Relaxed surfaces of La3IrO7 (Cmcm)

Miller indices refer to the conventional cell with roughly a = 11.2 Å, b = 7.4 Å, c = 7.6 Å. A slab's termination, or an adsorbate's site, needn't be the most stable one. Unless it was free, the lattice is the bulk crystal's, which may come from another functional.

A (101) slab with OH added as an adsorbate (1 H, 12 Ir, 36 La and 85 O atoms, net moment 1 μB), relaxed in r2SCAN with the first 42 atoms held:
134
Lattice="14.8969 0 0 -7.4481 13.5905 0 0 0 25.0972" pbc="T T F"
O 0.424 3.758 6.77
O 7.854 3.766 6.783
O 4.881 8.32 7.161
O 13.449 1.638 7.252
O 5.969 1.664 7.265
O -2.203 8.434 7.367
O 7.617 11.628 7.437
O 3.49 4.78 7.53
O 10.945 4.757 7.532
O 9.882 8.014 7.539
O 2.079 8.202 7.5
O 0.141 11.568 7.545
O 1.336 1.292 7.73
O 8.736 1.282 7.721
La 1.44 5.629 7.971
La 8.903 5.618 7.989
Ir -0.004 2.583 8.125
Ir 7.414 2.596 8.134
La -0.089 9.305 8.128
La -5.286 12.525 8.109
La 2.106 12.609 8.081
La 3.814 2.589 8.174
La 11.366 2.593 8.155
Ir 3.571 9.189 8.19
Ir -3.824 9.25 8.231
La 7.24 9.44 8.188
La -2.387 6.235 8.381
La 5.07 6.176 8.405
La -1.381 13.087 8.424
La 6.096 13.058 8.422
O -2.735 10.836 8.638
O -1.446 3.883 8.707
O 5.986 3.896 8.723
O 5.102 10.591 8.679
O 11.362 0.215 8.848
O 7.215 7.052 8.797
O 3.907 0.26 8.873
O -0.218 6.964 8.919
O -5.349 10.296 9.021
O 2.336 10.365 9.099
O 1.265 3.593 9.273
O 8.67 3.603 9.306
O 6.755 1.5 9.729
O -0.658 1.5 9.753
O -2.995 8.29 9.762
O 4.434 8.357 9.79
O 2.615 6.159 10.009
O 9.75 6.278 10.226
O -6.219 12.943 10.175
O 1.367 13.023 10.243
O -0.326 9.53 10.425
O 11.413 2.646 10.473
O 3.991 2.691 10.503
O 7.144 9.454 10.522
O -2.398 5.845 10.769
O 5.248 5.984 10.842
O -1.427 12.689 10.782
O 6.024 12.732 10.82
La 6.161 3.558 11.106
La -2.397 10.372 11.148
La 5.046 10.354 11.144
La -1.377 3.586 11.152
Ir -0.028 0.418 11.304
La 3.839 0.426 11.333
Ir 7.442 0.426 11.315
La 11.069 0.43 11.328
Ir -3.75 7.241 11.274
Ir 3.701 7.208 11.256
La 7.537 7.176 11.26
La -0.166 7.252 11.346
La 2.344 4.051 11.413
La 9.864 4.093 11.495
La 8.749 10.844 11.51
La 1.268 10.882 11.494
O 2.161 8.459 11.666
O 1.397 1.679 11.756
O 8.847 1.745 11.84
O 9.817 8.622 11.787
O 7.741 4.932 12.137
O 0.263 4.987 12.13
O 3.443 11.743 12.127
O -4.004 11.771 12.129
O -2.317 8.199 12.345
O 6.047 1.415 12.382
O 13.64 1.462 12.436
O 4.763 8.272 12.571
O 2.989 6.036 12.727
O 10.456 6.157 12.844
O -6.835 12.921 12.842
O 0.703 12.931 12.885
O -1.137 10.781 13.23
O 12.401 3.982 13.279
O 6.209 10.806 13.301
O 5.151 4.072 13.426
O 7.644 7.475 13.678
O 3.481 0.632 13.775
O 10.969 0.655 13.774
O 0.253 7.412 13.821
O 9.774 3.723 13.927
O 2.421 3.783 13.876
O 1.466 10.533 13.894
O 8.859 10.56 13.927
La 1.286 1.38 14.146
La 2.453 8.287 14.053
La 8.779 1.363 14.213
La 9.849 8.136 14.2
Ir 3.918 5.263 14.294
La 0.421 5.067 14.449
Ir 11.128 5.096 14.408
La 5.261 1.876 14.541
La 7.624 5.068 14.474
La -3.997 11.842 14.478
Ir 0.017 11.827 14.467
Ir 7.399 11.842 14.495
La 3.569 11.872 14.472
La 12.653 2.06 14.607
La -1.467 8.781 14.617
La 5.983 8.792 14.65
O -1.314 13.133 14.826
O -2.524 6.396 14.865
O 6.076 13.126 14.866
O -3.51 9.67 15.02
O 7.216 2.815 15.137
O -0.152 2.898 15.069
O 5.329 6.171 15.109
O 3.951 9.688 15.109
O 2.565 6.142 15.307
O 9.635 6.017 15.367
O -6.077 12.833 15.352
O 1.432 12.771 15.371
O -0.464 10.673 15.812
O 6.977 10.69 15.853
O 11.598 3.907 15.978
H 11.07 4.238 16.712

A (101) slab with OH added as an adsorbate (1 H, 12 Ir, 36 La and 85 O atoms, net moment 0.1 μB), relaxed in r2SCAN with the first 42 atoms held:
134
Lattice="14.8969 0 0 -7.4481 13.5905 0 0 0 25.0972" pbc="T T F"
O 0.424 3.758 6.77
O 7.854 3.766 6.783
O 4.881 8.32 7.161
O 13.449 1.638 7.252
O 5.969 1.664 7.265
O -2.203 8.434 7.367
O 7.617 11.628 7.437
O 3.49 4.78 7.53
O 10.945 4.757 7.532
O 9.882 8.014 7.539
O 2.079 8.202 7.5
O 0.141 11.568 7.545
O 1.336 1.292 7.73
O 8.736 1.282 7.721
La 1.44 5.629 7.971
La 8.903 5.618 7.989
Ir -0.004 2.583 8.125
Ir 7.414 2.596 8.134
La -0.089 9.305 8.128
La -5.286 12.525 8.109
La 2.106 12.609 8.081
La 3.814 2.589 8.174
La 11.366 2.593 8.155
Ir 3.571 9.189 8.19
Ir -3.824 9.25 8.231
La 7.24 9.44 8.188
La -2.387 6.235 8.381
La 5.07 6.176 8.405
La -1.381 13.087 8.424
La 6.096 13.058 8.422
O -2.735 10.836 8.638
O -1.446 3.883 8.707
O 5.986 3.896 8.723
O 5.102 10.591 8.679
O 11.362 0.215 8.848
O 7.215 7.052 8.797
O 3.907 0.26 8.873
O -0.218 6.964 8.919
O -5.349 10.296 9.021
O 2.336 10.365 9.099
O 1.265 3.593 9.273
O 8.67 3.603 9.306
O -0.65 1.499 9.75
O 6.762 1.507 9.74
O -2.999 8.29 9.763
O 4.435 8.354 9.791
O 2.61 6.163 10.01
O 9.752 6.272 10.222
O -6.098 12.973 10.224
O 1.284 12.999 10.201
O -0.332 9.54 10.425
O 3.976 2.688 10.502
O 11.41 2.657 10.461
O 7.142 9.447 10.523
O -2.398 5.857 10.768
O 5.24 5.984 10.844
O -1.439 12.721 10.797
O 6.036 12.685 10.787
La 6.141 3.566 11.116
La -2.407 10.376 11.149
La 5.047 10.361 11.138
La -1.37 3.584 11.156
Ir -0.025 0.423 11.301
La 3.685 0.422 11.313
Ir 7.419 0.43 11.308
Ir -3.758 7.243 11.274
Ir 3.694 7.212 11.258
La 7.533 7.174 11.263
La -0.175 7.257 11.347
La 11.253 0.439 11.353
La 2.333 4.056 11.418
La 9.862 4.089 11.495
La 1.28 10.887 11.476
La 8.732 10.854 11.511
O 2.154 8.464 11.661
O 1.367 1.745 11.802
O 8.8 1.727 11.812
O 9.807 8.617 11.791
O 7.734 4.928 12.132
O 0.259 5.001 12.139
O -4.012 11.757 12.141
O 3.44 11.764 12.126
O -2.329 8.206 12.345
O 6.065 1.439 12.404
O 13.5 1.44 12.379
O 4.749 8.28 12.574
O 2.98 6.05 12.737
O 10.433 6.163 12.837
O -6.838 12.928 12.842
O 0.641 12.931 12.86
O 12.333 3.975 13.237
O -1.176 10.776 13.239
O 6.195 10.822 13.301
O 5.161 4.094 13.434
O 7.624 7.472 13.681
O 3.451 0.634 13.766
O 10.943 0.659 13.789
O 0.244 7.423 13.822
O 9.736 3.723 13.924
O 2.445 3.805 13.893
O 1.446 10.554 13.881
O 8.841 10.554 13.929
La 2.443 8.302 14.05
La 1.262 1.377 14.164
La 8.75 1.373 14.195
La 9.823 8.142 14.21
Ir 3.925 5.286 14.297
Ir 11.102 5.097 14.396
La 5.23 1.885 14.523
La 0.459 5.091 14.458
La 7.607 5.063 14.475
La -3.988 11.843 14.481
Ir -0.021 11.825 14.462
La 3.54 11.88 14.475
Ir 7.397 11.853 14.492
La 12.633 2.075 14.589
La -1.493 8.766 14.617
La 5.974 8.814 14.644
O -2.547 6.396 14.843
O -1.37 13.108 14.828
O 6.096 13.164 14.858
O -0.172 2.928 15.035
O -3.529 9.663 15.035
O 7.195 2.804 15.142
O 5.326 6.177 15.129
O 3.934 9.705 15.109
O 2.569 6.179 15.308
O 9.617 6.018 15.374
O -6.071 12.826 15.356
O 1.387 12.787 15.353
O -0.47 10.665 15.807
O 6.954 10.707 15.851
O 11.57 3.915 15.975
H 11.001 4.219 16.689

A (101) slab with OH added as an adsorbate (1 H, 12 Ir, 36 La and 85 O atoms, net moment 1 μB), relaxed in r2SCAN with the first 42 atoms held:
134
Lattice="14.8969 0 0 -7.4481 13.5905 0 0 0 25.0972" pbc="T T F"
O 0.424 3.758 6.77
O 7.854 3.766 6.783
O 4.881 8.32 7.161
O 13.449 1.638 7.252
O 5.969 1.664 7.265
O -2.203 8.434 7.367
O 7.617 11.628 7.437
O 3.49 4.78 7.53
O 10.945 4.757 7.532
O 9.882 8.014 7.539
O 2.079 8.202 7.5
O 0.141 11.568 7.545
O 1.336 1.292 7.73
O 8.736 1.282 7.721
La 1.44 5.629 7.971
La 8.903 5.618 7.989
Ir -0.004 2.583 8.125
Ir 7.414 2.596 8.134
La -0.089 9.305 8.128
La -5.286 12.525 8.109
La 2.106 12.609 8.081
La 3.814 2.589 8.174
La 11.366 2.593 8.155
Ir 3.571 9.189 8.19
Ir -3.824 9.25 8.231
La 7.24 9.44 8.188
La -2.387 6.235 8.381
La 5.07 6.176 8.405
La -1.381 13.087 8.424
La 6.096 13.058 8.422
O -2.735 10.836 8.638
O -1.446 3.883 8.707
O 5.986 3.896 8.723
O 5.102 10.591 8.679
O 11.362 0.215 8.848
O 7.215 7.052 8.797
O 3.907 0.26 8.873
O -0.218 6.964 8.919
O -5.349 10.296 9.021
O 2.336 10.365 9.099
O 1.265 3.593 9.273
O 8.67 3.603 9.306
O 6.755 1.496 9.728
O -0.657 1.508 9.756
O -2.994 8.293 9.762
O 4.437 8.357 9.79
O 2.611 6.162 10.01
O -6.288 12.915 10.138
O 9.757 6.276 10.226
O 1.376 13.031 10.246
O -0.326 9.529 10.425
O 11.413 2.64 10.471
O 4.001 2.702 10.501
O 7.141 9.458 10.522
O -2.388 5.854 10.769
O 5.244 5.983 10.843
O -1.411 12.681 10.781
O 5.982 12.774 10.837
La 6.174 3.555 11.106
La -2.397 10.375 11.148
La 5.042 10.359 11.143
La -1.381 3.598 11.151
Ir -0.024 0.42 11.301
La 3.853 0.44 11.345
Ir 7.442 0.43 11.319
La 11.041 0.422 11.315
Ir -3.749 7.243 11.275
Ir 3.701 7.211 11.256
La 7.536 7.175 11.263
La -0.164 7.254 11.346
La 2.347 4.054 11.404
La 9.869 4.091 11.503
La 8.752 10.836 11.508
La 1.258 10.889 11.499
O 1.456 1.639 11.73
O 2.163 8.464 11.664
O 8.831 1.759 11.848
O 9.815 8.621 11.789
O 7.742 4.937 12.135
O 0.267 4.982 12.134
O 3.434 11.741 12.127
O -4.006 11.78 12.122
O -2.317 8.205 12.347
O 6.04 1.414 12.387
O 13.739 1.503 12.479
O 4.763 8.276 12.567
O 2.99 6.043 12.729
O 10.452 6.162 12.844
O -6.832 12.913 12.83
O 0.706 12.946 12.892
O 12.352 3.967 13.247
O -1.136 10.788 13.23
O 6.206 10.806 13.297
O 5.171 4.075 13.439
O 7.642 7.473 13.681
O 3.478 0.633 13.786
O 10.981 0.668 13.766
O 0.256 7.42 13.819
O 9.75 3.733 13.933
O 2.442 3.786 13.865
O 1.465 10.539 13.896
O 8.858 10.56 13.927
La 1.275 1.387 14.125
La 2.456 8.294 14.053
La 8.788 1.373 14.226
La 9.846 8.138 14.207
Ir 3.931 5.267 14.284
Ir 11.119 5.098 14.406
La 0.459 5.082 14.457
La 7.623 5.066 14.477
La -4.002 11.848 14.476
Ir 0.02 11.833 14.471
Ir 7.397 11.845 14.488
La 3.576 11.88 14.47
La 5.264 1.871 14.554
La 12.661 2.081 14.607
La -1.467 8.785 14.613
La 5.983 8.797 14.648
O -1.312 13.137 14.831
O -2.52 6.388 14.854
O 6.073 13.127 14.856
O -3.511 9.673 15.019
O 7.215 2.812 15.147
O -0.144 2.923 15.074
O 5.329 6.176 15.109
O 3.954 9.696 15.109
O 2.572 6.156 15.297
O -6.084 12.842 15.342
O 9.635 6.023 15.379
O 1.437 12.776 15.375
O -0.463 10.676 15.812
O 6.976 10.695 15.849
O 11.579 3.905 15.982
H 11.023 4.216 16.705

A (101) slab with OH added as an adsorbate (1 H, 12 Ir, 36 La and 85 O atoms, net moment 1 μB), relaxed in r2SCAN with the first 42 atoms held:
134
Lattice="14.8969 0 0 -7.4481 13.5905 0 0 0 25.0972" pbc="T T F"
O 0.424 3.758 6.77
O 7.854 3.766 6.783
O 4.881 8.32 7.161
O 13.449 1.638 7.252
O 5.969 1.664 7.265
O -2.203 8.434 7.367
O 7.617 11.628 7.437
O 3.49 4.78 7.53
O 10.945 4.757 7.532
O 9.882 8.014 7.539
O 2.079 8.202 7.5
O 0.141 11.568 7.545
O 1.336 1.292 7.73
O 8.736 1.282 7.721
La 1.44 5.629 7.971
La 8.903 5.618 7.989
Ir -0.004 2.583 8.125
Ir 7.414 2.596 8.134
La -0.089 9.305 8.128
La -5.286 12.525 8.109
La 2.106 12.609 8.081
La 3.814 2.589 8.174
La 11.366 2.593 8.155
Ir 3.571 9.189 8.19
Ir -3.824 9.25 8.231
La 7.24 9.44 8.188
La -2.387 6.235 8.381
La 5.07 6.176 8.405
La -1.381 13.087 8.424
La 6.096 13.058 8.422
O -2.735 10.836 8.638
O -1.446 3.883 8.707
O 5.986 3.896 8.723
O 5.102 10.591 8.679
O 11.362 0.215 8.848
O 7.215 7.052 8.797
O 3.907 0.26 8.873
O -0.218 6.964 8.919
O -5.349 10.296 9.021
O 2.336 10.365 9.099
O 1.265 3.593 9.273
O 8.67 3.603 9.306
O -0.642 1.501 9.754
O 6.759 1.517 9.756
O -2.999 8.292 9.759
O 4.432 8.357 9.793
O 2.615 6.165 10.006
O 9.749 6.275 10.217
O -6.048 12.973 10.226
O 1.191 12.968 10.155
O -0.345 9.555 10.425
O 3.97 2.691 10.504
O 11.411 2.666 10.46
O 7.138 9.443 10.521
O -2.401 5.866 10.769
O 5.237 5.991 10.849
O 6.026 12.671 10.774
O -1.454 12.768 10.83
La 6.123 3.591 11.123
La 5.046 10.369 11.133
La -1.362 3.585 11.16
La -2.427 10.372 11.153
Ir -0.022 0.43 11.302
La 3.568 0.429 11.302
Ir 7.402 0.435 11.303
Ir -3.764 7.25 11.274
Ir 3.688 7.216 11.259
La 7.545 7.18 11.261
La -0.189 7.26 11.349
La 11.367 0.444 11.37
La 2.327 4.061 11.423
La 9.876 4.106 11.492
La 1.29 10.876 11.462
La 8.713 10.869 11.509
O 2.141 8.465 11.656
O 8.771 1.7 11.763
O 1.382 1.771 11.824
O 9.799 8.622 11.792
O 7.736 4.927 12.127
O 0.255 5.014 12.146
O -4.023 11.757 12.144
O 3.435 11.777 12.125
O -2.335 8.214 12.347
O 6.119 1.48 12.442
O 13.462 1.463 12.392
O 4.728 8.29 12.58
O 2.973 6.058 12.742
O 10.416 6.175 12.839
O -6.844 12.94 12.844
O 0.606 12.929 12.826
O 12.303 3.995 13.228
O -1.198 10.779 13.241
O 6.197 10.828 13.292
O 5.161 4.114 13.439
O 7.608 7.478 13.678
O 3.434 0.643 13.77
O 10.916 0.678 13.788
O 0.234 7.435 13.827
O 9.715 3.727 13.916
O 2.452 3.82 13.907
O 1.43 10.572 13.874
O 8.836 10.564 13.932
La 2.431 8.316 14.05
La 1.244 1.391 14.169
La 8.724 1.39 14.183
La 9.807 8.153 14.215
Ir 3.923 5.305 14.305
Ir 11.08 5.111 14.396
La 5.21 1.906 14.52
La 0.464 5.104 14.466
La 7.593 5.07 14.474
Ir -0.044 11.831 14.456
La -4.002 11.853 14.481
La 3.525 11.898 14.472
Ir 7.39 11.865 14.492
La 12.617 2.095 14.582
La -1.511 8.766 14.621
La 5.961 8.826 14.641
O -1.389 13.112 14.821
O -2.58 6.417 14.851
O 6.079 13.169 14.852
O -0.186 2.953 15.041
O -3.541 9.67 15.04
O 5.325 6.188 15.142
O 3.921 9.722 15.105
O 7.184 2.805 15.158
O 2.568 6.202 15.314
O 1.362 12.811 15.331
O 9.593 6.025 15.375
O -6.085 12.836 15.363
O -0.478 10.676 15.804
O 6.94 10.715 15.846
O 11.55 3.929 15.97
H 10.977 4.225 16.686

A (101) slab (12 Ir, 36 La and 84 O atoms), relaxed in r2SCAN with the first 42 atoms held:
132
Lattice="14.8969 0 0 -7.4481 13.5905 0 0 0 25.0972" pbc="T T F"
O 0.424 3.758 6.77
O 7.854 3.766 6.783
O 4.881 8.32 7.161
O 13.449 1.638 7.252
O 5.969 1.664 7.265
O -2.203 8.434 7.367
O 7.617 11.628 7.437
O 3.49 4.78 7.53
O 10.945 4.757 7.532
O 9.882 8.014 7.539
O 2.079 8.202 7.5
O 0.141 11.568 7.545
O 1.336 1.292 7.73
O 8.736 1.282 7.721
La 1.44 5.629 7.971
La 8.903 5.618 7.989
Ir -0.004 2.583 8.125
Ir 7.414 2.596 8.134
La -0.089 9.305 8.128
La -5.286 12.525 8.109
La 2.106 12.609 8.081
La 3.814 2.589 8.174
La 11.366 2.593 8.155
Ir 3.571 9.189 8.19
Ir -3.824 9.25 8.231
La 7.24 9.44 8.188
La -2.387 6.235 8.381
La 5.07 6.176 8.405
La -1.381 13.087 8.424
La 6.096 13.058 8.422
O -2.735 10.836 8.638
O -1.446 3.883 8.707
O 5.986 3.896 8.723
O 5.102 10.591 8.679
O 11.362 0.215 8.848
O 7.215 7.052 8.797
O 3.907 0.26 8.873
O -0.218 6.964 8.919
O -5.349 10.296 9.021
O 2.336 10.365 9.099
O 1.265 3.593 9.273
O 8.67 3.603 9.306
O -2.976 8.323 9.746
O -0.642 1.499 9.752
O 6.766 1.513 9.759
O 4.435 8.353 9.791
O 2.638 6.153 9.998
O 9.753 6.27 10.197
O -6.052 12.977 10.227
O 1.241 12.981 10.18
O -0.347 9.55 10.427
O 3.971 2.691 10.509
O 11.401 2.665 10.461
O 7.138 9.429 10.525
O -2.399 5.874 10.761
O 6.022 12.671 10.772
O -1.429 12.754 10.824
O 5.26 5.992 10.854
La -1.364 3.58 11.148
La 6.132 3.588 11.128
La 5.048 10.361 11.133
Ir -3.774 7.264 11.244
La -2.429 10.374 11.155
Ir -0.029 0.425 11.303
La 3.559 0.431 11.305
Ir 7.412 0.432 11.308
La 11.304 0.426 11.345
Ir 3.697 7.21 11.257
La 7.558 7.165 11.263
La -0.207 7.259 11.348
La 2.324 4.057 11.433
La 9.905 4.113 11.543
La 1.292 10.864 11.464
La 8.706 10.869 11.507
O 2.148 8.453 11.649
O 8.775 1.702 11.785
O 1.371 1.77 11.831
O 9.794 8.644 11.759
O 0.242 5.014 12.144
O -4.026 11.76 12.145
O 3.435 11.761 12.124
O 7.761 4.895 12.174
O 6.113 1.468 12.438
O 13.445 1.454 12.388
O -2.361 8.206 12.361
O 4.733 8.283 12.583
O 2.976 6.05 12.738
O 10.405 6.214 12.765
O -6.851 12.944 12.848
O 0.611 12.915 12.828
O 12.293 3.965 13.204
O -1.195 10.766 13.245
O 6.196 10.821 13.288
O 5.132 4.098 13.43
O 7.62 7.457 13.692
O 3.418 0.637 13.776
O 10.893 0.657 13.773
O 0.229 7.445 13.811
O 2.414 3.809 13.912
O 1.432 10.558 13.875
O 8.831 10.564 13.933
La 2.436 8.301 14.044
O 9.767 3.676 14.06
La 1.234 1.405 14.179
La 8.699 1.362 14.201
La 9.818 8.132 14.182
Ir 3.904 5.289 14.312
La 5.196 1.905 14.514
La 12.593 2.084 14.493
La 0.401 5.113 14.464
La 7.618 5.059 14.514
Ir 11.131 5.065 14.489
La -4.024 11.843 14.483
Ir -0.04 11.817 14.458
La 3.534 11.882 14.47
Ir 7.379 11.866 14.488
La -1.507 8.757 14.632
La 5.966 8.817 14.637
O -1.371 13.112 14.82
O 6.056 13.162 14.838
O -2.401 6.24 14.943
O -3.543 9.652 15.032
O -0.241 2.951 15.058
O 5.318 6.166 15.141
O 3.925 9.706 15.103
O 7.167 2.803 15.16
O 2.548 6.189 15.311
O 1.369 12.791 15.339
O 9.655 6.021 15.396
O -6.101 12.843 15.364
O -0.479 10.661 15.805
O 6.926 10.719 15.843

A (101) slab with O added as an adsorbate (12 Ir, 36 La and 85 O atoms, net moment 1.9 μB), relaxed in r2SCAN with the first 42 atoms held:
133
Lattice="14.8969 0 0 -7.4481 13.5905 0 0 0 25.0972" pbc="T T F"
O 0.424 3.758 6.77
O 7.854 3.766 6.783
O 4.881 8.32 7.161
O 13.449 1.638 7.252
O 5.969 1.664 7.265
O -2.203 8.434 7.367
O 7.617 11.628 7.437
O 3.49 4.78 7.53
O 10.945 4.757 7.532
O 9.882 8.014 7.539
O 2.079 8.202 7.5
O 0.141 11.568 7.545
O 1.336 1.292 7.73
O 8.736 1.282 7.721
La 1.44 5.629 7.971
La 8.903 5.618 7.989
Ir -0.004 2.583 8.125
Ir 7.414 2.596 8.134
La -0.089 9.305 8.128
La -5.286 12.525 8.109
La 2.106 12.609 8.081
La 3.814 2.589 8.174
La 11.366 2.593 8.155
Ir 3.571 9.189 8.19
Ir -3.824 9.25 8.231
La 7.24 9.44 8.188
La -2.387 6.235 8.381
La 5.07 6.176 8.405
La -1.381 13.087 8.424
La 6.096 13.058 8.422
O -2.735 10.836 8.638
O -1.446 3.883 8.707
O 5.986 3.896 8.723
O 5.102 10.591 8.679
O 11.362 0.215 8.848
O 7.215 7.052 8.797
O 3.907 0.26 8.873
O -0.218 6.964 8.919
O -5.349 10.296 9.021
O 2.336 10.365 9.099
O 1.265 3.593 9.273
O 8.67 3.603 9.306
O -0.657 1.499 9.747
O 6.765 1.493 9.732
O -2.994 8.287 9.772
O 4.441 8.354 9.789
O 2.597 6.166 10.019
O 9.758 6.274 10.231
O -6.205 12.951 10.181
O 1.379 13.026 10.246
O -0.321 9.525 10.426
O 11.412 2.646 10.467
O 3.992 2.697 10.503
O 7.144 9.455 10.519
O -2.383 5.85 10.77
O 5.238 5.972 10.838
O -1.408 12.686 10.782
O 6.027 12.725 10.812
La -1.375 3.583 11.14
La 6.168 3.55 11.106
La -2.392 10.372 11.148
La 5.047 10.36 11.142
Ir -0.022 0.419 11.302
La 3.813 0.429 11.335
Ir 7.441 0.429 11.321
La 11.065 0.43 11.325
Ir -3.747 7.237 11.275
La -0.159 7.25 11.344
Ir 3.704 7.21 11.255
La 7.525 7.177 11.262
La 2.341 4.053 11.411
La 9.871 4.096 11.517
La 8.746 10.847 11.508
La 1.264 10.89 11.499
O 2.18 8.476 11.664
O 1.422 1.683 11.762
O 9.809 8.617 11.775
O 8.828 1.748 11.851
O 7.729 4.944 12.129
O 0.255 4.977 12.147
O 3.443 11.747 12.132
O -3.998 11.769 12.128
O 6.035 1.415 12.389
O 13.655 1.468 12.425
O -2.325 8.203 12.351
O 4.79 8.265 12.559
O 2.992 6.044 12.731
O 10.504 6.14 12.848
O -6.822 12.925 12.845
O 0.689 12.95 12.895
O 12.275 3.951 13.231
O -1.13 10.769 13.228
O 6.24 10.795 13.286
O 5.191 4.086 13.448
O 7.67 7.452 13.702
O 3.476 0.622 13.776
O 10.97 0.659 13.776
O 0.273 7.427 13.805
O 9.684 3.737 13.921
O 2.463 3.79 13.876
O 1.475 10.546 13.897
O 8.876 10.554 13.921
La 2.469 8.299 14.049
La 1.292 1.38 14.139
La 8.789 1.381 14.24
La 9.874 8.139 14.16
Ir 3.939 5.274 14.286
La 5.255 1.869 14.541
La 7.612 5.042 14.461
Ir 11.151 5.024 14.473
La 0.463 5.096 14.469
La -3.978 11.839 14.48
Ir 0.01 11.824 14.471
Ir 7.414 11.836 14.487
La 3.559 11.879 14.478
La 12.673 2.038 14.624
La -1.462 8.756 14.617
La 6 8.793 14.646
O -2.434 6.318 14.83
O -1.344 13.106 14.831
O 6.083 13.113 14.858
O -0.144 2.929 15.033
O -3.504 9.655 15.013
O 7.198 2.808 15.149
O 5.335 6.189 15.109
O 3.971 9.697 15.099
O 2.58 6.164 15.297
O -6.069 12.828 15.349
O 9.74 5.998 15.352
O 1.417 12.777 15.379
O 11.608 3.855 15.817
O -0.461 10.656 15.806
O 6.995 10.684 15.846

A (101) slab with O added as an adsorbate (12 Ir, 36 La and 85 O atoms, net moment 2 μB), relaxed in r2SCAN with the first 42 atoms held:
133
Lattice="14.8969 0 0 -7.4481 13.5905 0 0 0 25.0972" pbc="T T F"
O 0.424 3.758 6.77
O 7.854 3.766 6.783
O 4.881 8.32 7.161
O 13.449 1.638 7.252
O 5.969 1.664 7.265
O -2.203 8.434 7.367
O 7.617 11.628 7.437
O 3.49 4.78 7.53
O 10.945 4.757 7.532
O 9.882 8.014 7.539
O 2.079 8.202 7.5
O 0.141 11.568 7.545
O 1.336 1.292 7.73
O 8.736 1.282 7.721
La 1.44 5.629 7.971
La 8.903 5.618 7.989
Ir -0.004 2.583 8.125
Ir 7.414 2.596 8.134
La -0.089 9.305 8.128
La -5.286 12.525 8.109
La 2.106 12.609 8.081
La 3.814 2.589 8.174
La 11.366 2.593 8.155
Ir 3.571 9.189 8.19
Ir -3.824 9.25 8.231
La 7.24 9.44 8.188
La -2.387 6.235 8.381
La 5.07 6.176 8.405
La -1.381 13.087 8.424
La 6.096 13.058 8.422
O -2.735 10.836 8.638
O -1.446 3.883 8.707
O 5.986 3.896 8.723
O 5.102 10.591 8.679
O 11.362 0.215 8.848
O 7.215 7.052 8.797
O 3.907 0.26 8.873
O -0.218 6.964 8.919
O -5.349 10.296 9.021
O 2.336 10.365 9.099
O 1.265 3.593 9.273
O 8.67 3.603 9.306
O 6.759 1.492 9.729
O -0.658 1.51 9.755
O -2.994 8.291 9.773
O 4.442 8.355 9.786
O 2.601 6.166 10.017
O -6.283 12.92 10.139
O 9.76 6.274 10.23
O 1.379 13.029 10.247
O -0.321 9.523 10.427
O 11.416 2.643 10.472
O 3.999 2.704 10.503
O 7.14 9.459 10.52
O -2.379 5.851 10.77
O 5.241 5.974 10.838
O -1.407 12.679 10.78
O 5.985 12.773 10.835
La 6.175 3.547 11.105
La -1.381 3.596 11.142
La -2.391 10.375 11.148
La 5.042 10.359 11.144
Ir -0.023 0.422 11.3
La 3.852 0.438 11.343
Ir 7.444 0.429 11.323
La 11.044 0.425 11.32
Ir -3.746 7.238 11.275
Ir 3.707 7.211 11.254
La 7.52 7.178 11.264
La -0.161 7.251 11.346
La 2.345 4.056 11.407
La 9.869 4.094 11.517
La 8.753 10.838 11.502
La 1.259 10.892 11.502
O 1.455 1.644 11.729
O 2.185 8.477 11.665
O 9.811 8.621 11.771
O 8.829 1.757 11.856
O 7.73 4.947 12.131
O 0.26 4.976 12.146
O 3.438 11.743 12.13
O -4.001 11.778 12.12
O 6.036 1.411 12.389
O -2.324 8.206 12.351
O 13.736 1.509 12.471
O 4.798 8.264 12.554
O 2.997 6.045 12.728
O 10.505 6.138 12.844
O -6.828 12.918 12.828
O 0.703 12.953 12.902
O 12.287 3.964 13.24
O -1.122 10.774 13.227
O 6.225 10.801 13.288
O 5.192 4.077 13.454
O 7.674 7.457 13.699
O 3.478 0.629 13.778
O 10.985 0.663 13.77
O 0.272 7.427 13.806
O 9.692 3.738 13.922
O 2.457 3.788 13.866
O 1.478 10.543 13.899
O 8.871 10.556 13.918
La 1.285 1.389 14.122
La 2.47 8.297 14.051
La 8.801 1.382 14.242
La 9.881 8.138 14.157
Ir 3.94 5.268 14.282
La 7.612 5.043 14.463
Ir 11.15 5.03 14.474
La 0.467 5.094 14.471
La -3.989 11.845 14.476
Ir 0.02 11.826 14.473
Ir 7.41 11.841 14.482
La 3.57 11.879 14.474
La 5.265 1.857 14.555
La 12.681 2.05 14.633
La -1.46 8.763 14.618
La 6.004 8.794 14.645
O -2.452 6.34 14.833
O -1.331 13.112 14.833
O 6.082 13.119 14.858
O -3.503 9.664 15.007
O 7.206 2.808 15.149
O -0.134 2.931 15.057
O 5.336 6.19 15.101
O 3.973 9.695 15.098
O 9.732 6 15.35
O 2.581 6.16 15.294
O -6.072 12.839 15.336
O 1.429 12.774 15.381
O 11.61 3.868 15.822
O -0.455 10.66 15.809
O 6.992 10.692 15.843
